Relaxed structures: P4/nmm BaHfN2(001) on I41/amd BaCu2O2(001)

2 cells of BaHfN2(001) on 1 of BaCu2O2(001), with [1-10] along [100]; the film is strained by −2.4% and −2.4% in the plane and +3.1% along its normal. The learned potential PET-MAD placed the film on the substrate, for up to three pairs of terminations. DFT then relaxed up to 6 Å on each side of the interface, with the rest of the substrate held and the rest of the film rigid, and the same atoms of each slab alone.

The interface (20 Ba, 16 Cu, 12 Hf, 24 N and 16 O atoms), relaxed in r2SCAN+rVV10:
88
Lattice="5.6927 0 0 0 5.6927 0 0 0 57.6" pbc="T T F"
O 5.657 0.018 7.021
Cu 5.679 1.822 7.05
Ba 2.846 5.625 6.984
O 2.84 2.892 7.401
Cu 1.48 2.893 8.593
Cu 4.196 2.895 8.6
Ba 5.687 0.007 9.624
O 2.843 0.006 9.703
O 5.687 2.953 9.661
Cu 2.845 4.246 10.848
Cu 2.845 1.444 10.86
O 2.846 2.846 12.061
Ba 0 2.846 12.164
O 0 0 12.268
Cu 1.423 0 13.418
Cu 4.269 0 13.418
O 2.846 0 14.567
Ba 2.846 2.846 14.671
O 0 2.846 14.775
Cu 0 1.423 15.924
Cu 0 4.269 15.924
O 0 0 17.074
Ba 2.846 0 17.178
O 2.846 2.846 17.281
Cu 1.423 2.846 18.431
Cu 4.269 2.846 18.431
O 0 2.846 19.581
Ba 0 0 19.684
O 2.846 0 19.788
Cu 2.849 1.435 20.909
Cu 2.85 4.264 20.916
O 2.852 2.847 22.058
Ba 0.007 2.84 22.208
O 0.003 0.036 22.329
Cu 1.394 5.67 23.505
Cu 4.3 5.67 23.501
O 2.848 5.664 24.611
Ba 2.854 2.753 24.662
O 5.66 3.126 24.734
Cu 5.691 4.788 25.63
Ba 0.006 2.284 27.177
Ba 2.852 5.333 27.179
N 2.853 2.435 27.49
N 0.009 5.254 27.461
Hf 2.853 2.424 29.467
Hf 0.007 5.239 29.452
N 1.426 0.981 30.197
N 4.281 0.981 30.196
N 1.426 3.837 30.239
N 4.281 3.837 30.239
Hf 0.007 2.404 30.97
Hf 2.854 5.262 30.972
N 0.007 2.409 32.958
N 2.853 5.255 32.958
Ba 2.854 2.412 33.234
Ba 0.008 5.258 33.234
Ba 0.008 2.412 35.799
Ba 2.854 5.258 35.799
N 2.852 2.408 36.076
N 0.006 5.255 36.076
Hf 2.853 2.409 38.069
Hf 0.007 5.255 38.069
N 1.43 0.986 38.827
N 4.277 0.985 38.824
N 1.43 3.831 38.824
N 4.276 3.832 38.827
Hf 0.006 2.409 39.583
Hf 2.853 5.256 39.583
N 0.007 2.409 41.575
N 2.853 5.255 41.575
Ba 2.854 2.412 41.851
Ba 0.008 5.258 41.851
Ba 0.008 2.412 44.417
Ba 2.854 5.258 44.417
N 2.852 2.408 44.693
N 0.006 5.255 44.693
Hf 2.855 2.407 46.685
Hf 0.008 5.253 46.685
N 1.432 0.982 47.435
N 4.278 0.982 47.434
N 1.431 3.828 47.434
N 4.278 3.829 47.435
Hf 0.007 2.405 48.203
Hf 2.853 5.251 48.203
N 0.004 2.396 50.182
N 2.85 5.243 50.182
Ba 2.859 2.409 50.621
Ba 0.013 5.256 50.621

The strained slab of P4/nmm BaHfN2(001) alone (12 Ba, 12 Hf and 24 N atoms), relaxed in r2SCAN+rVV10:
48
Lattice="5.6927 0 0 0 5.6927 0 0 0 38.4" pbc="T T F"
Ba 0.009 2.424 7.507
Ba 2.855 5.268 7.506
N 2.857 2.432 7.86
N 0.01 5.275 7.86
Hf 2.856 2.428 9.839
Hf 0.009 5.274 9.839
N 1.432 1.005 10.597
N 4.279 1.005 10.596
N 1.433 3.852 10.597
N 4.279 3.852 10.597
Hf 0.009 2.428 11.348
Hf 2.856 5.275 11.348
N 0.008 2.427 13.336
N 2.855 5.274 13.336
Ba 2.856 2.43 13.612
Ba 0.01 5.276 13.612
Ba 0.009 2.43 16.177
Ba 2.856 5.277 16.177
N 2.854 2.427 16.453
N 0.008 5.273 16.453
Hf 2.855 2.427 18.447
Hf 0.008 5.273 18.447
N 1.431 1.004 19.204
N 4.278 1.003 19.201
N 1.432 3.85 19.201
N 4.278 3.851 19.204
Hf 0.008 2.428 19.961
Hf 2.854 5.274 19.961
N 0.008 2.427 21.953
N 2.855 5.274 21.953
Ba 2.856 2.43 22.229
Ba 0.01 5.276 22.229
Ba 0.009 2.43 24.795
Ba 2.856 5.277 24.795
N 2.854 2.427 25.071
N 0.008 5.273 25.071
Hf 2.856 2.425 27.063
Hf 0.01 5.271 27.063
N 1.434 1.001 27.813
N 4.279 1 27.812
N 1.433 3.846 27.812
N 4.28 3.847 27.813
Hf 0.009 2.423 28.581
Hf 2.855 5.27 28.581
N 0.005 2.415 30.56
N 2.852 5.261 30.56
Ba 2.861 2.428 30.998
Ba 0.014 5.274 30.998
